Relaxed surfaces of LaSi (Cmcm)

Miller indices refer to the conventional cell with roughly a = 4.5 Å, b = 11.1 Å, c = 4.0 Å. A slab's termination, or an adsorbate's site, needn't be the most stable one. Unless it was free, the lattice is the bulk crystal's, which may come from another functional.

A (111) slab (10 La and 10 Si atoms), relaxed in PBEsol:
20
Lattice="6.0188 0 0 1.6855 5.7388 0 0 0 28.1415" pbc="T T F"
Si 5.77 0.15 7.912
La 1.366 2.809 8.028
La 4.517 5.114 8.673
Si 4.508 2.004 8.854
Si 5.913 2.985 10.687
La 7.543 5.616 10.913
La 2.894 2.096 11.498
Si 4.507 4.748 11.709
Si 5.879 5.702 13.554
La 5.795 2.605 13.778
La 2.871 4.806 14.363
Si 2.788 1.709 14.587
Si 4.159 2.663 16.432
La 5.773 5.315 16.643
La 1.123 1.795 17.229
Si 2.753 4.426 17.454
Si 4.159 5.407 19.288
La 4.15 2.297 19.469
La 7.3 4.602 20.114
Si 1.211 1.522 20.229

A (010) slab (6 La and 6 Si atoms), relaxed in PBEsol:
12
Lattice="3.9352 0 0 0 4.5044 0 0 0 29.9631" pbc="T T F"
La 0.984 0 7.86
Si 2.951 2.252 8.639
Si 0.984 2.252 10.139
La 2.951 0 10.966
La 0.984 2.252 13.4
Si 2.951 0 14.229
Si 0.984 0 15.734
La 2.951 2.252 16.563
La 0.984 0 18.997
Si 2.951 2.252 19.824
Si 0.984 2.252 21.324
La 2.951 0 22.103

A (001) slab (8 La and 8 Si atoms), relaxed in PBEsol:
16
Lattice="4.5044 0 0 2.2522 5.5816 0 0 0 29.413" pbc="T T F"
La 2.252 4.233 7.733
Si 2.252 0.738 7.851
La 4.504 1.678 9.753
Si 4.504 4.872 9.761
La 2.252 3.995 11.707
Si 2.252 0.767 11.763
La 4.504 1.576 13.714
Si 4.504 4.839 13.713
Si 2.252 0.743 15.7
La 2.252 4.005 15.699
La 4.504 1.587 17.706
Si 4.504 4.814 17.65
Si 2.252 0.71 19.652
La 2.252 3.903 19.66
Si 4.504 4.843 21.562
La 4.504 1.349 21.68

A (131) slab (14 La and 14 Si atoms), relaxed in PBEsol:
28
Lattice="5.9812 0 0 0.8929 7.1354 0 0 0 30.3585" pbc="T T F"
La 4.091 6.206 7.914
Si 1.645 1.663 8.224
Si 1.093 6.873 8.402
La 4.597 2.349 8.616
La 1.49 4.295 10.051
Si 5.737 7.046 10.472
Si 4.463 4.903 10.603
La 1.86 0.551 11.032
La 4.842 2.43 12.471
Si 3.146 5.158 12.742
Si 1.849 3.09 12.967
La 6.14 5.8 13.277
La 2.258 0.571 14.771
Si 0.558 3.321 15.07
Si 5.243 1.22 15.288
La 3.544 3.969 15.587
La 6.536 5.876 17.082
Si 3.953 1.451 17.392
Si 3.548 6.518 17.617
La 0.959 2.111 17.887
La 3.942 3.989 19.326
Si 2.232 6.773 19.755
Si 0.958 4.63 19.887
La 4.312 0.245 20.308
La 1.205 2.192 21.743
Si 5.602 4.803 21.956
Si 4.157 2.877 22.135
La 2.604 5.469 22.445

A (150) slab (14 La and 14 Si atoms), relaxed in PBEsol:
28
Lattice="3.9352 0 0 0 12.5684 0 0 0 28.9967" pbc="T T F"
Si 0.984 10.492 8.057
La 2.951 0.239 8.167
La 0.984 7.561 8.891
Si 2.951 9.851 9.352
Si 0.984 1.863 9.846
La 2.951 4.24 10.007
La 0.984 11.452 11.055
Si 2.951 1.249 11.19
Si 0.984 5.936 11.684
La 2.951 8.318 12.073
La 0.984 2.905 12.902
Si 2.951 5.265 13.062
Si 0.984 9.98 13.844
La 2.951 12.383 14.156
La 0.984 6.875 14.841
Si 2.951 9.278 15.153
Si 0.984 1.425 15.934
La 2.951 3.785 16.095
La 0.984 10.939 16.924
Si 2.951 0.754 17.313
Si 0.984 5.44 17.807
La 2.951 7.806 17.942
La 0.984 2.45 18.99
Si 2.951 4.826 19.151
Si 0.984 9.407 19.644
La 2.951 11.697 20.106
La 0.984 6.45 20.829
Si 2.951 8.766 20.94

A (332) slab (20 La and 20 Si atoms), relaxed in PBEsol:
40
Lattice="6.0188 0 0 -2.6478 14.4625 0 0 0 27.1772" pbc="T T F"
La 1.357 0.134 8.035
Si 3.155 12.126 8.339
Si 1.88 14.075 8.937
La 3.082 9.157 8.999
La 0.181 11.544 9.175
Si 1.44 6.602 9.36
Si 0.183 8.568 9.964
La 1.409 3.652 10.06
La 4.531 5.971 10.256
Si -0.123 1.019 10.434
Si 4.495 2.995 11.022
La 3.211 12.504 11.34
La 2.843 0.336 11.427
Si 1.58 9.883 11.565
Si 0.172 11.803 12.227
La 1.54 6.872 12.369
La -1.435 9.157 12.514
Si -0.095 4.245 12.64
Si 4.518 6.172 13.3
La 5.762 1.278 13.53
La 2.905 3.532 13.648
Si 1.501 13.101 13.877
Si 2.742 0.565 14.537
La 1.435 10.116 14.663
La -1.54 12.401 14.808
Si -0.172 7.47 14.95
Si -1.58 9.39 15.613
La -0.195 4.475 15.75
La 2.808 6.769 15.837
Si 4.171 1.816 16.155
Si 2.771 3.791 16.743
La 1.488 13.302 16.921
La 1.239 1.159 17.117
Si -0.183 10.705 17.213
Si -1.44 12.671 17.817
La -0.181 7.729 18.003
Si 4.139 5.198 18.24
La 2.936 10.116 18.179
Si 2.864 7.147 18.838
La 1.291 4.677 19.142

A (112) slab (14 La and 14 Si atoms), relaxed in PBEsol:
28
Lattice="6.0188 0 0 -2.6478 9.2347 0 0 0 27.5961" pbc="T T F"
La -1.232 9.059 7.917
Si 1.929 8.031 8.368
Si 1.42 2.687 8.658
La 4.472 1.753 9.15
La 2.97 5.298 9.368
Si 0.159 4.164 10.113
Si 3.226 8.319 10.365
La 0.22 7.213 10.849
La 1.508 1.496 11.438
Si 4.478 0.454 11.927
Si 1.57 4.556 12.112
La 4.558 3.472 12.625
La 3.182 7.007 13.145
Si 0.175 5.908 13.642
Si -0.175 0.8 13.954
La 0.189 8.935 14.451
La 1.461 3.235 14.971
Si 4.449 2.151 15.485
Si 1.541 6.253 15.669
La 4.511 5.211 16.158
La 3.151 8.729 16.747
Si 0.145 7.623 17.231
Si -0.159 2.543 17.483
La 3.049 1.409 18.228
La 1.547 4.954 18.446
Si 4.599 4.02 18.939
Si 1.442 7.911 19.228
La -1.416 6.884 19.679

A (140) slab (18 La and 18 Si atoms), relaxed in PBEsol:
36
Lattice="3.9352 0 0 0 21.1955 0 0 0 26.4144" pbc="T T F"
Si 0.984 18.682 8.093
La 2.951 20.975 8.368
La 0.984 15.691 8.646
Si 0.984 9.921 9.237
Si 2.951 17.919 9.317
La 2.951 12.266 9.382
La 0.984 6.957 9.842
Si 0.984 1.251 10.176
Si 2.951 9.182 10.485
La 2.951 3.61 10.67
Si 0.984 13.84 11.207
La 0.984 19.337 11.157
Si 2.951 0.497 11.439
La 2.951 16.159 11.92
La 0.984 10.697 12.238
Si 0.984 5.124 12.539
Si 2.951 13.05 12.5
La 2.951 7.44 13.095
La 0.984 1.997 13.32
Si 2.951 4.313 13.876
Si 0.984 17.582 13.914
La 2.951 19.935 14.177
La 0.984 14.473 14.494
Si 0.984 8.94 14.975
Si 2.951 16.793 15.207
La 2.951 11.296 15.257
La 0.984 5.827 15.745
Si 0.984 0.255 15.929
Si 2.951 8.186 16.238
La 2.951 2.48 16.573
La 0.984 18.367 17.032
Si 0.984 12.714 17.097
Si 2.951 20.711 17.177
La 2.951 14.941 17.768
La 0.984 9.658 18.047
Si 2.951 11.95 18.321

A (130) slab (10 La and 10 Si atoms), relaxed in PBEsol:
20
Lattice="3.9352 0 0 0 8.7639 0 0 0 28.2805" pbc="T T F"
Si 0.984 5.618 8.047
La 0.984 2.612 8.22
La 2.951 7.899 8.533
Si 2.951 4.729 9.193
Si 0.984 0.435 10.557
La 0.984 5.978 11.156
La 2.951 2.659 11.488
Si 2.951 8.255 11.757
Si 0.984 3.883 13.575
La 0.984 0.636 13.87
La 2.951 6.146 14.411
Si 2.951 2.898 14.706
Si 0.984 7.29 16.524
La 0.984 4.123 16.792
La 2.951 0.804 17.124
Si 2.951 6.346 17.723
Si 0.984 2.052 19.088
La 0.984 7.647 19.747
La 2.951 4.169 20.06
Si 2.951 1.163 20.233

A (350) slab (18 La and 18 Si atoms), relaxed in PBEsol:
36
Lattice="3.9352 0 0 0 20.1791 0 0 0 27.5817" pbc="T T F"
La 0.984 18.779 8.023
Si 0.984 1.595 8.467
La 0.984 12.959 9.296
Si 2.951 0.454 9.358
La 2.951 3.711 9.559
Si 0.984 15.98 9.675
La 0.984 7.27 10.296
Si 2.951 14.798 10.606
Si 0.984 10.265 10.975
La 2.951 18.031 11.06
La 0.984 1.159 11.566
Si 2.951 9.025 11.823
Si 0.984 4.454 11.854
La 2.951 12.224 12.456
Si 2.951 3.217 12.753
La 0.984 15.447 12.875
La 2.951 6.343 13.423
Si 0.984 18.671 13.36
La 0.984 9.6 14.159
Si 2.951 17.452 14.222
La 2.951 0.497 14.707
Si 0.984 12.727 14.829
La 0.984 3.72 15.126
Si 2.951 11.489 15.728
Si 0.984 6.919 15.759
La 2.951 14.784 16.016
La 0.984 18.092 16.521
Si 2.951 5.679 16.607
Si 0.984 1.146 16.975
La 2.951 8.673 17.286
Si 2.951 20.142 17.907
La 0.984 12.232 18.023
Si 0.984 15.489 18.224
La 2.951 2.984 18.286
Si 2.951 14.348 19.115
La 2.951 17.343 19.559

A (110) slab (8 La and 8 Si atoms), relaxed in PBEsol:
16
Lattice="3.9352 0 0 0 6.0188 0 0 0 31.1662" pbc="T T F"
La 0.984 4.587 7.969
Si 0.984 1.465 8.987
Si 2.951 0.111 9.639
La 2.951 3.174 10.795
La 0.984 0.216 11.998
Si 0.984 3.242 13.208
Si 2.951 1.844 13.768
La 2.951 4.838 15.005
La 0.984 1.904 16.161
Si 0.984 4.898 17.398
Si 2.951 3.5 17.959
La 2.951 0.507 19.169
La 0.984 3.568 20.371
Si 0.984 0.612 21.527
Si 2.951 5.277 22.18
La 2.951 2.155 23.197
